Relaxed structures from a DFT study of the Rh vacancy on Si-terminated MnP-type RhSi(001)

They can include metastable forms and reference structures, such as a clean host or a free molecule. Learned potentials proposed many of the starting structures, and made any amorphous part.

A slab (Rh71Si72), relaxed in r2SCAN with the first 60 atoms held:
143
Lattice="9.2694 -11.0889 0 9.2694 11.0889 0 0 0 24" pbc="T T F"
Si 6.952 -6.563 6.5
Si 10.042 -6.563 6.5
Si 3.862 -1.019 6.5
Si 6.952 -1.019 6.5
Si 10.042 -1.019 6.5
Si 13.132 -1.019 6.5
Si 16.221 -1.019 6.5
Si 3.862 4.526 6.5
Si 6.952 4.525 6.5
Si 10.042 4.525 6.5
Si 13.132 4.525 6.5
Si 10.042 10.07 6.5
Rh 8.497 -8.305 7.429
Rh 11.587 -8.305 7.429
Rh 2.317 -2.761 7.429
Rh 5.407 -2.761 7.429
Rh 8.497 -2.761 7.429
Rh 11.587 -2.761 7.429
Rh 14.677 -2.761 7.429
Rh 5.407 2.784 7.429
Rh 8.497 2.784 7.429
Rh 11.587 2.784 7.429
Rh 14.677 2.784 7.429
Rh 8.497 8.328 7.429
Rh 5.407 -5.533 8.035
Rh 8.497 -5.533 8.035
Rh 11.587 -5.533 8.035
Rh 2.317 0.011 8.035
Rh 5.407 0.011 8.035
Rh 8.497 0.011 8.035
Rh 11.587 0.012 8.035
Rh 14.677 0.011 8.035
Rh 17.766 0.011 8.035
Rh 5.407 5.556 8.035
Rh 8.497 5.556 8.035
Rh 11.587 5.556 8.035
Si 10.042 -9.336 8.964
Si 3.862 -3.791 8.964
Si 6.952 -3.791 8.964
Si 10.042 -3.791 8.964
Si 13.132 -3.791 8.964
Si 3.862 1.753 8.964
Si 6.952 1.753 8.964
Si 10.042 1.753 8.964
Si 13.132 1.753 8.964
Si 16.221 1.753 8.964
Si 6.952 7.298 8.964
Si 10.042 7.298 8.964
Si 8.497 -7.298 9.689
Si 11.587 -7.298 9.689
Si 2.317 -1.753 9.689
Si 5.407 -1.753 9.689
Si 8.497 -1.753 9.689
Si 11.587 -1.753 9.689
Si 14.677 -1.753 9.689
Si 5.407 3.791 9.689
Si 8.497 3.791 9.689
Si 11.587 3.791 9.689
Si 14.677 3.791 9.689
Si 8.497 9.336 9.689
Rh 0.702 -0.002 10.604
Rh 3.886 -0.02 10.614
Rh 10.058 -0.039 10.627
Rh 13.151 -0.032 10.611
Rh 16.188 -0.028 10.627
Rh 6.974 5.51 10.641
Rh 10.043 5.515 10.614
Rh 13.122 5.53 10.616
Rh 10.015 -5.569 10.689
Rh 13.178 -5.589 10.679
Rh 6.921 -5.537 10.664
Rh 6.98 -0.026 10.679
Rh 3.814 -2.776 11.181
Rh 10.051 -2.804 11.161
Rh 13.197 -2.815 11.159
Rh 3.895 2.728 11.204
Rh 6.987 2.728 11.164
Rh 10.055 2.723 11.184
Rh 13.117 2.752 11.18
Rh 16.183 2.772 11.182
Rh 6.956 8.277 11.206
Rh 10.017 8.307 11.181
Rh 10.05 -8.315 11.279
Rh 6.93 -2.76 11.298
Si 11.612 -4.481 12.039
Si 2.288 1.08 12.015
Si 8.433 -10.023 12.109
Si 5.349 -4.433 12.137
Si 11.62 1.035 12.137
Si 11.565 6.603 12.135
Si 8.478 -4.468 12.155
Si 14.722 -4.549 12.194
Si 5.434 0.969 12.152
Si 8.524 0.956 12.188
Si 14.666 1.051 12.151
Si 8.515 6.58 12.154
Si 10.223 -1.091 12.811
Si 13.227 -1.082 12.82
Si 3.658 -1.002 12.812
Si 10.068 4.465 12.826
Si 13.094 4.524 12.835
Si 9.957 10.087 12.837
Si 6.817 -6.566 12.877
Si 16.174 -1.088 12.897
Si 3.983 4.395 12.881
Si 7.065 4.442 12.857
Si 10.038 -6.552 12.978
Si 6.95 -1.172 13.249
Rh 8.263 -8.264 13.743
Rh 11.781 -2.811 13.666
Rh 5.614 2.746 13.719
Rh 11.401 8.393 13.736
Rh 14.706 -2.82 13.829
Rh 5.016 -2.669 13.811
Rh 8.642 2.719 13.81
Rh 11.619 2.805 13.769
Rh 14.55 2.828 13.764
Rh 8.486 8.338 13.799
Rh 8.927 -2.806 13.863
Si 10.485 -8.705 14.127
Rh 17.667 0.085 14.236
Rh 2.183 0.266 14.211
Rh 8.337 -5.464 14.305
Rh 5.273 -5.395 14.303
Rh 11.725 0.007 14.306
Rh 14.649 0.044 14.335
Rh 5.08 0.101 14.323
Rh 8.579 5.54 14.324
Rh 11.555 5.592 14.308
Rh 8.812 -0.058 14.368
Rh 5.528 5.501 14.379
Rh 11.787 -6.708 14.625
Si 6.932 -3.572 14.643
Si 10.477 -4.528 14.698
Si 7.016 1.264 14.828
Si 3.608 2.167 14.77
Si 12.888 -4.426 14.876
Si 10.215 1.622 15.218
Si 16.136 1.683 15.16
Si 7.005 7.131 15.16
Si 10.026 7.186 15.233
Si 3.648 -3.843 15.26
Si 13.13 1.652 15.256

A slab (Rh71Si72), relaxed in r2SCAN with the first 60 atoms held:
143
Lattice="9.2694 -11.0889 0 9.2694 11.0889 0 0 0 24" pbc="T T F"
Si 6.952 -6.563 6.5
Si 10.042 -6.563 6.5
Si 3.862 -1.019 6.5
Si 6.952 -1.019 6.5
Si 10.042 -1.019 6.5
Si 13.132 -1.019 6.5
Si 16.221 -1.019 6.5
Si 3.862 4.526 6.5
Si 6.952 4.525 6.5
Si 10.042 4.525 6.5
Si 13.132 4.525 6.5
Si 10.042 10.07 6.5
Rh 8.497 -8.305 7.429
Rh 11.587 -8.305 7.429
Rh 2.317 -2.761 7.429
Rh 5.407 -2.761 7.429
Rh 8.497 -2.761 7.429
Rh 11.587 -2.761 7.429
Rh 14.677 -2.761 7.429
Rh 5.407 2.784 7.429
Rh 8.497 2.784 7.429
Rh 11.587 2.784 7.429
Rh 14.677 2.784 7.429
Rh 8.497 8.328 7.429
Rh 5.407 -5.533 8.035
Rh 8.497 -5.533 8.035
Rh 11.587 -5.533 8.035
Rh 2.317 0.011 8.035
Rh 5.407 0.011 8.035
Rh 8.497 0.011 8.035
Rh 11.587 0.012 8.035
Rh 14.677 0.011 8.035
Rh 17.766 0.011 8.035
Rh 5.407 5.556 8.035
Rh 8.497 5.556 8.035
Rh 11.587 5.556 8.035
Si 10.042 -9.336 8.964
Si 3.862 -3.791 8.964
Si 6.952 -3.791 8.964
Si 10.042 -3.791 8.964
Si 13.132 -3.791 8.964
Si 3.862 1.753 8.964
Si 6.952 1.753 8.964
Si 10.042 1.753 8.964
Si 13.132 1.753 8.964
Si 16.221 1.753 8.964
Si 6.952 7.298 8.964
Si 10.042 7.298 8.964
Si 8.497 -7.298 9.689
Si 11.587 -7.298 9.689
Si 2.317 -1.753 9.689
Si 5.407 -1.753 9.689
Si 8.497 -1.753 9.689
Si 11.587 -1.753 9.689
Si 14.677 -1.753 9.689
Si 5.407 3.791 9.689
Si 8.497 3.791 9.689
Si 11.587 3.791 9.689
Si 14.677 3.791 9.689
Si 8.497 9.336 9.689
Rh 6.95 -5.587 10.635
Rh 10.047 -5.577 10.617
Rh 13.157 -5.569 10.63
Rh 0.796 -0.028 10.637
Rh 3.881 -0.038 10.627
Rh 6.95 -0.036 10.618
Rh 10.024 -0.037 10.615
Rh 13.097 -0.032 10.631
Rh 16.217 0.007 10.623
Rh 6.948 5.536 10.61
Rh 10.053 5.529 10.591
Rh 13.133 5.511 10.616
Rh 10.095 -8.349 11.169
Rh 3.882 -2.821 11.192
Rh 6.955 -2.826 11.188
Rh 10.027 -2.821 11.182
Rh 13.137 -2.802 11.205
Rh 16.207 -2.766 11.197
Rh 3.891 2.733 11.191
Rh 6.951 2.75 11.193
Rh 10.017 2.746 11.186
Rh 13.073 2.734 11.169
Rh 16.217 2.739 11.25
Rh 10.047 8.301 11.193
Si 8.546 -10.039 12.126
Si 11.604 -4.514 12.139
Si 8.486 1.019 12.147
Si 14.612 1.049 12.121
Si 11.564 6.58 12.115
Si 5.421 -4.566 12.165
Si 8.483 -4.569 12.167
Si 14.724 -4.493 12.159
Si 2.347 1.005 12.161
Si 5.423 1.022 12.159
Si 11.545 1.019 12.157
Si 8.504 6.572 12.152
Si 10.12 -6.577 12.812
Si 3.869 -1.103 12.849
Si 6.972 -1.088 12.838
Si 9.993 -1.082 12.83
Si 16.191 -0.965 12.782
Si 3.887 4.493 12.847
Si 13.047 4.495 12.797
Si 13.127 -1.055 12.896
Si 7.114 4.558 12.892
Si 9.821 4.566 12.897
Si 10.017 10.044 12.903
Si 6.952 -6.738 12.999
Rh 8.447 2.774 13.724
Rh 8.474 8.417 13.728
Rh 8.866 -8.314 13.773
Rh 5.418 -2.792 13.792
Rh 8.492 -2.793 13.788
Rh 11.532 -2.778 13.784
Rh 14.653 -2.693 13.808
Rh 2.492 2.762 13.777
Rh 5.473 2.776 13.806
Rh 11.38 2.787 13.774
Rh 14.296 2.77 13.775
Rh 11.554 8.282 13.787
Rh 5.405 5.502 14.196
Rh 5.333 -5.581 14.325
Rh 8.546 -5.578 14.338
Rh 11.585 -5.548 14.334
Rh 2.372 -0.049 14.331
Rh 5.444 -0.048 14.314
Rh 8.477 -0.02 14.348
Rh 11.502 -0.042 14.316
Rh 11.566 5.518 14.287
Rh 14.672 0.064 14.38
Rh 17.717 0.068 14.396
Si 16.215 1.973 14.628
Si 9.668 6.732 14.633
Si 13.167 -3.968 15.043
Si 3.826 -3.952 15.097
Si 6.947 -4.047 15.096
Si 3.934 1.555 15.139
Si 10.207 -9.513 15.189
Si 10.049 -3.959 15.175
Si 16.206 -1.628 15.25
Si 6.953 1.569 15.167
Si 9.98 1.584 15.184
Si 12.916 1.597 15.172

A slab (Rh71Si72), relaxed in r2SCAN with the first 60 atoms held:
143
Lattice="9.2694 -11.0889 0 9.2694 11.0889 0 0 0 24" pbc="T T F"
Si 6.952 -6.563 6.5
Si 10.042 -6.563 6.5
Si 3.862 -1.019 6.5
Si 6.952 -1.019 6.5
Si 10.042 -1.019 6.5
Si 13.132 -1.019 6.5
Si 16.221 -1.019 6.5
Si 3.862 4.526 6.5
Si 6.952 4.525 6.5
Si 10.042 4.525 6.5
Si 13.132 4.525 6.5
Si 10.042 10.07 6.5
Rh 8.497 -8.305 7.429
Rh 11.587 -8.305 7.429
Rh 2.317 -2.761 7.429
Rh 5.407 -2.761 7.429
Rh 8.497 -2.761 7.429
Rh 11.587 -2.761 7.429
Rh 14.677 -2.761 7.429
Rh 5.407 2.784 7.429
Rh 8.497 2.784 7.429
Rh 11.587 2.784 7.429
Rh 14.677 2.784 7.429
Rh 8.497 8.328 7.429
Rh 5.407 -5.533 8.035
Rh 8.497 -5.533 8.035
Rh 11.587 -5.533 8.035
Rh 2.317 0.011 8.035
Rh 5.407 0.011 8.035
Rh 8.497 0.011 8.035
Rh 11.587 0.012 8.035
Rh 14.677 0.011 8.035
Rh 17.766 0.011 8.035
Rh 5.407 5.556 8.035
Rh 8.497 5.556 8.035
Rh 11.587 5.556 8.035
Si 10.042 -9.336 8.964
Si 3.862 -3.791 8.964
Si 6.952 -3.791 8.964
Si 10.042 -3.791 8.964
Si 13.132 -3.791 8.964
Si 3.862 1.753 8.964
Si 6.952 1.753 8.964
Si 10.042 1.753 8.964
Si 13.132 1.753 8.964
Si 16.221 1.753 8.964
Si 6.952 7.298 8.964
Si 10.042 7.298 8.964
Si 8.497 -7.298 9.689
Si 11.587 -7.298 9.689
Si 2.317 -1.753 9.689
Si 5.407 -1.753 9.689
Si 8.497 -1.753 9.689
Si 11.587 -1.753 9.689
Si 14.677 -1.753 9.689
Si 5.407 3.791 9.689
Si 8.497 3.791 9.689
Si 11.587 3.791 9.689
Si 14.677 3.791 9.689
Si 8.497 9.336 9.689
Rh 6.985 -5.572 10.627
Rh 10.023 -5.576 10.61
Rh 13.115 -5.583 10.628
Rh 10.052 -0.015 10.616
Rh 13.131 -0.03 10.615
Rh 16.199 -0.034 10.641
Rh 10.018 5.524 10.614
Rh 13.202 5.543 10.604
Rh 0.726 -0.044 10.679
Rh 3.889 -0.025 10.69
Rh 6.983 0.007 10.664
Rh 6.924 5.519 10.679
Rh 9.976 -8.36 11.159
Rh 6.991 -2.773 11.182
Rh 10.057 -2.793 11.18
Rh 13.119 -2.822 11.184
Rh 3.854 2.74 11.161
Rh 16.217 2.732 11.206
Rh 10.09 2.768 11.181
Rh 13.157 2.762 11.181
Rh 6.917 8.272 11.164
Rh 10.009 8.272 11.204
Rh 3.854 -2.77 11.279
Rh 6.974 2.784 11.298
Si 2.292 1.065 12.037
Si 11.616 6.624 12.016
Si 5.471 -4.478 12.109
Si 11.553 -4.51 12.137
Si 8.555 1.111 12.137
Si 11.609 1.058 12.135
Si 8.451 -10.094 12.194
Si 14.65 -4.589 12.188
Si 8.508 -4.493 12.15
Si 14.659 1.035 12.155
Si 5.426 1.076 12.155
Si 8.47 6.513 12.152
Si 9.946 -6.626 12.82
Si 12.95 -6.635 12.811
Si 13.106 -1.08 12.826
Si 10.08 -1.02 12.834
Si 10.247 4.542 12.812
Si 13.216 4.542 12.837
Si 7 -6.633 12.897
Si 16.109 -1.103 12.857
Si 7.087 -1.022 12.877
Si 9.922 9.939 12.881
Si 3.865 -1.009 12.978
Si 6.954 4.372 13.249
Rh 11.392 -8.355 13.666
Rh 5.641 -2.719 13.744
Rh 11.773 2.849 13.736
Rh 8.29 8.29 13.719
Rh 8.467 -8.364 13.829
Rh 14.531 -2.826 13.81
Rh 8.624 -2.717 13.763
Rh 11.555 -2.739 13.769
Rh 14.688 2.794 13.8
Rh 8.888 2.875 13.81
Rh 4.976 2.739 13.863
Si 3.42 -3.161 14.129
Rh 5.506 -5.46 14.235
Rh 11.72 5.811 14.211
Rh 8.524 -5.5 14.335
Rh 11.448 -5.537 14.306
Rh 11.619 0.048 14.308
Rh 14.595 -0.005 14.325
Rh 5.566 0.08 14.305
Rh 8.632 0.149 14.303
Rh 8.824 5.644 14.323
Rh 17.646 -0.044 14.379
Rh 5.093 5.486 14.368
Rh 2.117 -1.164 14.627
Si 6.971 1.972 14.643
Si 3.426 1.017 14.698
Si 6.889 6.808 14.828
Si 10.296 7.712 14.771
Si 1.016 1.119 14.876
Si 7.038 -3.861 15.16
Si 12.959 -3.923 15.217
Si 13.147 1.641 15.233
Si 16.169 1.586 15.16
Si 10.043 -3.892 15.256
Si 10.256 1.701 15.26

A slab (Rh71Si72), relaxed in r2SCAN with the first 60 atoms held:
143
Lattice="9.2694 -11.0889 0 9.2694 11.0889 0 0 0 24" pbc="T T F"
Si 6.952 -6.563 6.5
Si 10.042 -6.563 6.5
Si 3.862 -1.019 6.5
Si 6.952 -1.019 6.5
Si 10.042 -1.019 6.5
Si 13.132 -1.019 6.5
Si 16.221 -1.019 6.5
Si 3.862 4.526 6.5
Si 6.952 4.525 6.5
Si 10.042 4.525 6.5
Si 13.132 4.525 6.5
Si 10.042 10.07 6.5
Rh 8.497 -8.305 7.429
Rh 11.587 -8.305 7.429
Rh 2.317 -2.761 7.429
Rh 5.407 -2.761 7.429
Rh 8.497 -2.761 7.429
Rh 11.587 -2.761 7.429
Rh 14.677 -2.761 7.429
Rh 5.407 2.784 7.429
Rh 8.497 2.784 7.429
Rh 11.587 2.784 7.429
Rh 14.677 2.784 7.429
Rh 8.497 8.328 7.429
Rh 5.407 -5.533 8.035
Rh 8.497 -5.533 8.035
Rh 11.587 -5.533 8.035
Rh 2.317 0.011 8.035
Rh 5.407 0.011 8.035
Rh 8.497 0.011 8.035
Rh 11.587 0.012 8.035
Rh 14.677 0.011 8.035
Rh 17.766 0.011 8.035
Rh 5.407 5.556 8.035
Rh 8.497 5.556 8.035
Rh 11.587 5.556 8.035
Si 10.042 -9.336 8.964
Si 3.862 -3.791 8.964
Si 6.952 -3.791 8.964
Si 10.042 -3.791 8.964
Si 13.132 -3.791 8.964
Si 3.862 1.753 8.964
Si 6.952 1.753 8.964
Si 10.042 1.753 8.964
Si 13.132 1.753 8.964
Si 16.221 1.753 8.964
Si 6.952 7.298 8.964
Si 10.042 7.298 8.964
Si 8.497 -7.298 9.689
Si 11.587 -7.298 9.689
Si 2.317 -1.753 9.689
Si 5.407 -1.753 9.689
Si 8.497 -1.753 9.689
Si 11.587 -1.753 9.689
Si 14.677 -1.753 9.689
Si 5.407 3.791 9.689
Si 8.497 3.791 9.689
Si 11.587 3.791 9.689
Si 14.677 3.791 9.689
Si 8.497 9.336 9.689
Rh 6.907 -5.574 10.629
Rh 9.99 -5.584 10.597
Rh 0.759 -0.016 10.613
Rh 6.965 -0.027 10.622
Rh 10.042 -0.037 10.611
Rh 13.133 -0.046 10.626
Rh 16.207 -0.049 10.639
Rh 10.088 5.521 10.614
Rh 13.139 5.522 10.62
Rh 13.133 -5.582 10.659
Rh 3.875 0.012 10.661
Rh 6.981 5.539 10.66
Rh 9.997 -8.348 11.19
Rh 3.88 -2.756 11.189
Rh 6.939 -2.805 11.199
Rh 10.021 -2.831 11.176
Rh 13.088 -2.829 11.176
Rh 10.058 2.739 11.186
Rh 13.127 2.722 11.178
Rh 16.199 2.719 11.177
Rh 3.877 2.77 11.249
Rh 6.991 2.761 11.182
Rh 10.102 8.317 11.178
Rh 6.959 8.273 11.261
Si 8.469 -10.112 12.147
Si 11.55 -4.623 12.143
Si 8.52 1.035 12.143
Si 11.58 1.008 12.144
Si 5.446 1.057 12.131
Si 2.303 1.15 12.077
Si 8.582 6.615 12.115
Si 11.625 6.616 12.148
Si 5.382 -4.473 12.162
Si 8.44 -4.516 12.152
Si 14.644 -4.544 12.161
Si 14.681 0.965 12.173
Si 9.83 -6.596 12.754
Si 7.016 -1.059 12.838
Si 10.042 -1.098 12.829
Si 13.037 -1.087 12.835
Si 10.127 4.5 12.837
Si 13.123 4.469 12.823
Si 6.872 -6.637 12.851
Si 0.925 -0.94 12.883
Si 7.1 4.529 12.861
Si 3.793 -0.863 12.979
Si 3.87 4.426 13.008
Si 16.192 -1.258 13.051
Rh 8.356 -8.311 13.741
Rh 2.502 -2.679 13.713
Rh 11.395 -2.913 13.762
Rh 8.458 -2.783 13.798
Rh 14.294 -2.824 13.832
Rh 5.434 -2.697 13.822
Rh 5.659 2.82 13.77
Rh 8.623 2.809 13.771
Rh 11.594 2.763 13.773
Rh 14.568 2.751 13.776
Rh 8.908 8.36 13.77
Rh 17.704 -0.011 14.246
Rh 5.35 -5.527 14.317
Rh 8.571 0.006 14.314
Rh 11.559 -0.04 14.337
Rh 14.589 -0.044 14.333
Rh 5.567 0.062 14.299
Rh 1.975 0.707 14.32
Rh 5.548 5.564 14.334
Rh 8.666 5.647 14.303
Rh 11.655 5.567 14.321
Rh 11.323 -5.892 14.361
Rh 8.376 -5.554 14.362
Si 10.546 -8.168 14.627
Si 7.009 7.441 14.567
Si 3.899 1.746 14.693
Si 12.922 -4.262 15.005
Si 16.173 1.555 15.082
Si 9.974 -4.044 15.178
Si 3.875 -3.886 15.207
Si 6.894 -3.93 15.158
Si 7.115 1.645 15.198
Si 10.083 1.604 15.2
Si 13.083 1.574 15.185
Si 10.272 7.221 15.24

A slab (Rh71Si72), relaxed in r2SCAN with the first 60 atoms held:
143
Lattice="9.2694 -11.0889 0 9.2694 11.0889 0 0 0 24" pbc="T T F"
Si 6.952 -6.563 6.5
Si 10.042 -6.563 6.5
Si 3.862 -1.019 6.5
Si 6.952 -1.019 6.5
Si 10.042 -1.019 6.5
Si 13.132 -1.019 6.5
Si 16.221 -1.019 6.5
Si 3.862 4.526 6.5
Si 6.952 4.525 6.5
Si 10.042 4.525 6.5
Si 13.132 4.525 6.5
Si 10.042 10.07 6.5
Rh 8.497 -8.305 7.429
Rh 11.587 -8.305 7.429
Rh 2.317 -2.761 7.429
Rh 5.407 -2.761 7.429
Rh 8.497 -2.761 7.429
Rh 11.587 -2.761 7.429
Rh 14.677 -2.761 7.429
Rh 5.407 2.784 7.429
Rh 8.497 2.784 7.429
Rh 11.587 2.784 7.429
Rh 14.677 2.784 7.429
Rh 8.497 8.328 7.429
Rh 5.407 -5.533 8.035
Rh 8.497 -5.533 8.035
Rh 11.587 -5.533 8.035
Rh 2.317 0.011 8.035
Rh 5.407 0.011 8.035
Rh 8.497 0.011 8.035
Rh 11.587 0.012 8.035
Rh 14.677 0.011 8.035
Rh 17.766 0.011 8.035
Rh 5.407 5.556 8.035
Rh 8.497 5.556 8.035
Rh 11.587 5.556 8.035
Si 10.042 -9.336 8.964
Si 3.862 -3.791 8.964
Si 6.952 -3.791 8.964
Si 10.042 -3.791 8.964
Si 13.132 -3.791 8.964
Si 3.862 1.753 8.964
Si 6.952 1.753 8.964
Si 10.042 1.753 8.964
Si 13.132 1.753 8.964
Si 16.221 1.753 8.964
Si 6.952 7.298 8.964
Si 10.042 7.298 8.964
Si 8.497 -7.298 9.689
Si 11.587 -7.298 9.689
Si 2.317 -1.753 9.689
Si 5.407 -1.753 9.689
Si 8.497 -1.753 9.689
Si 11.587 -1.753 9.689
Si 14.677 -1.753 9.689
Si 5.407 3.791 9.689
Si 8.497 3.791 9.689
Si 11.587 3.791 9.689
Si 14.677 3.791 9.689
Si 8.497 9.336 9.689
Rh 10.065 -5.571 10.626
Rh 13.175 -5.569 10.61
Rh 6.952 -0.055 10.649
Rh 0.736 -0.01 10.612
Rh 3.909 -0.026 10.628
Rh 10.024 -0.038 10.616
Rh 13.14 -0.023 10.614
Rh 6.961 5.514 10.627
Rh 10.008 5.519 10.61
Rh 13.101 5.517 10.619
Rh 6.947 -5.563 10.675
Rh 16.213 0 10.656
Rh 10.065 -8.325 11.167
Rh 3.82 -2.795 11.175
Rh 10.081 -2.813 11.17
Rh 13.162 -2.798 11.18
Rh 3.922 2.736 11.156
Rh 6.946 2.71 11.194
Rh 10.007 2.727 11.171
Rh 13.089 2.756 11.175
Rh 6.958 8.303 11.201
Rh 10.011 8.31 11.184
Rh 6.947 -2.829 11.251
Rh 16.22 2.766 11.269
Si 8.523 -10.008 12.124
Si 8.53 -4.551 12.147
Si 5.36 -4.538 12.137
Si 11.64 -4.523 12.137
Si 2.329 1.023 12.079
Si 11.579 1.027 12.127
Si 14.637 1.088 12.129
Si 11.535 6.584 12.132
Si 14.707 -4.498 12.156
Si 5.428 0.964 12.181
Si 8.479 0.976 12.174
Si 8.487 6.601 12.156
Si 10.143 -6.56 12.841
Si 10.121 -1.049 12.813
Si 13.163 -1.034 12.84
Si 3.989 4.497 12.81
Si 9.977 4.479 12.815
Si 12.985 4.536 12.832
Si 0.897 -0.956 12.895
Si 3.624 -1.003 12.91
Si 16.191 -1.033 12.873
Si 6.941 4.441 12.859
Si 6.972 -1.25 13.013
Si 6.968 -6.75 13.111
Rh 2.507 2.79 13.632
Rh 11.408 2.771 13.742
Rh 11.401 8.324 13.709
Rh 8.927 -8.324 13.841
Rh 4.997 -2.761 13.781
Rh 8.873 -2.789 13.802
Rh 11.78 -2.773 13.756
Rh 14.722 -2.728 13.792
Rh 5.423 2.722 13.815
Rh 8.469 2.756 13.802
Rh 14.315 2.843 13.794
Rh 8.467 8.376 13.811
Rh 11.716 -5.583 14.317
Rh 5.286 -5.494 14.302
Rh 8.609 -5.512 14.322
Rh 5.384 -0.062 14.331
Rh 8.549 -0.044 14.337
Rh 11.596 -0.014 14.323
Rh 14.642 0.121 14.299
Rh 17.755 0.063 14.268
Rh 11.46 5.538 14.34
Rh 5.459 5.562 14.343
Rh 8.476 5.552 14.313
Si 6.929 -3.741 14.463
Si 16.237 1.943 14.613
Si 1.206 1.189 14.759
Si 3.651 1.299 14.919
Si 6.962 1.508 15.102
Si 10.284 -3.962 15.182
Si 3.642 -3.941 15.207
Si 13.186 -3.946 15.199
Si 10.049 1.576 15.201
Si 12.951 1.652 15.223
Si 6.975 7.172 15.159
Si 9.981 7.165 15.212

A slab (Rh71Si72), relaxed in r2SCAN with the first 60 atoms held:
143
Lattice="9.2694 -11.0889 0 9.2694 11.0889 0 0 0 24" pbc="T T F"
Si 6.952 -6.563 6.5
Si 10.042 -6.563 6.5
Si 3.862 -1.019 6.5
Si 6.952 -1.019 6.5
Si 10.042 -1.019 6.5
Si 13.132 -1.019 6.5
Si 16.221 -1.019 6.5
Si 3.862 4.526 6.5
Si 6.952 4.525 6.5
Si 10.042 4.525 6.5
Si 13.132 4.525 6.5
Si 10.042 10.07 6.5
Rh 8.497 -8.305 7.429
Rh 11.587 -8.305 7.429
Rh 2.317 -2.761 7.429
Rh 5.407 -2.761 7.429
Rh 8.497 -2.761 7.429
Rh 11.587 -2.761 7.429
Rh 14.677 -2.761 7.429
Rh 5.407 2.784 7.429
Rh 8.497 2.784 7.429
Rh 11.587 2.784 7.429
Rh 14.677 2.784 7.429
Rh 8.497 8.328 7.429
Rh 5.407 -5.533 8.035
Rh 8.497 -5.533 8.035
Rh 11.587 -5.533 8.035
Rh 2.317 0.011 8.035
Rh 5.407 0.011 8.035
Rh 8.497 0.011 8.035
Rh 11.587 0.012 8.035
Rh 14.677 0.011 8.035
Rh 17.766 0.011 8.035
Rh 5.407 5.556 8.035
Rh 8.497 5.556 8.035
Rh 11.587 5.556 8.035
Si 10.042 -9.336 8.964
Si 3.862 -3.791 8.964
Si 6.952 -3.791 8.964
Si 10.042 -3.791 8.964
Si 13.132 -3.791 8.964
Si 3.862 1.753 8.964
Si 6.952 1.753 8.964
Si 10.042 1.753 8.964
Si 13.132 1.753 8.964
Si 16.221 1.753 8.964
Si 6.952 7.298 8.964
Si 10.042 7.298 8.964
Si 8.497 -7.298 9.689
Si 11.587 -7.298 9.689
Si 2.317 -1.753 9.689
Si 5.407 -1.753 9.689
Si 8.497 -1.753 9.689
Si 11.587 -1.753 9.689
Si 14.677 -1.753 9.689
Si 5.407 3.791 9.689
Si 8.497 3.791 9.689
Si 11.587 3.791 9.689
Si 14.677 3.791 9.689
Si 8.497 9.336 9.689
Rh 6.93 -5.579 10.641
Rh 0.748 -0.02 10.614
Rh 3.932 -0.002 10.604
Rh 6.985 -0.028 10.627
Rh 10.023 -0.032 10.611
Rh 13.115 -0.039 10.628
Rh 10.052 5.53 10.616
Rh 13.131 5.515 10.614
Rh 9.996 -5.589 10.679
Rh 13.159 -5.569 10.689
Rh 16.193 -0.026 10.679
Rh 6.983 5.551 10.664
Rh 10.009 -8.361 11.203
Rh 3.888 -2.782 11.181
Rh 6.948 -2.812 11.206
Rh 9.976 -2.815 11.159
Rh 13.123 -2.804 11.161
Rh 13.119 2.722 11.184
Rh 16.186 2.728 11.164
Rh 6.991 2.771 11.182
Rh 10.057 2.752 11.18
Rh 10.09 8.312 11.181
Rh 3.854 2.774 11.279
Rh 6.973 8.329 11.298
Si 11.562 -4.481 12.038
Si 2.347 1.08 12.016
Si 11.553 1.035 12.138
Si 5.471 1.066 12.109
Si 11.609 6.603 12.134
Si 8.555 6.655 12.137
Si 8.47 -10.12 12.152
Si 5.389 -4.509 12.154
Si 8.451 -4.55 12.194
Si 14.696 -4.469 12.155
Si 14.65 0.956 12.188
Si 8.508 1.051 12.15
Si 9.946 -1.082 12.821
Si 12.95 -1.091 12.811
Si 0.976 -1.001 12.813
Si 3.947 -1.002 12.837
Si 10.08 4.524 12.834
Si 13.105 4.465 12.826
Si 9.922 -6.694 12.88
Si 6.839 -6.647 12.857
Si 7 -1.088 12.897
Si 7.087 4.523 12.877
Si 3.865 4.536 12.979
Si 16.223 -1.172 13.249
Rh 8.29 -8.343 13.719
Rh 11.393 -2.811 13.665
Rh 2.503 -2.696 13.736
Rh 5.641 2.826 13.744
Rh 5.418 -2.751 13.799
Rh 8.467 -2.82 13.829
Rh 14.531 2.719 13.81
Rh 8.624 2.827 13.764
Rh 11.555 2.805 13.769
Rh 8.887 8.42 13.81
Rh 14.247 -2.805 13.862
Si 3.419 2.384 14.13
Rh 5.507 0.085 14.236
Rh 2.451 0.266 14.211
Rh 5.325 -5.549 14.325
Rh 8.525 0.044 14.335
Rh 11.448 0.007 14.307
Rh 18.093 0.101 14.323
Rh 5.567 5.625 14.305
Rh 11.619 5.592 14.307
Rh 8.632 5.694 14.303
Rh 8.376 -5.588 14.378
Rh 14.361 -0.058 14.369
Rh 11.385 -6.708 14.626
Si 6.972 7.517 14.645
Si 12.697 -4.529 14.698
Si 10.296 -8.922 14.771
Si 16.158 1.264 14.828
Si 10.286 -4.426 14.876
Si 6.899 -3.958 15.159
Si 3.878 -3.902 15.233
Si 12.958 1.622 15.218
Si 7.038 1.683 15.16
Si 10.043 1.652 15.256
Si 10.256 7.246 15.259
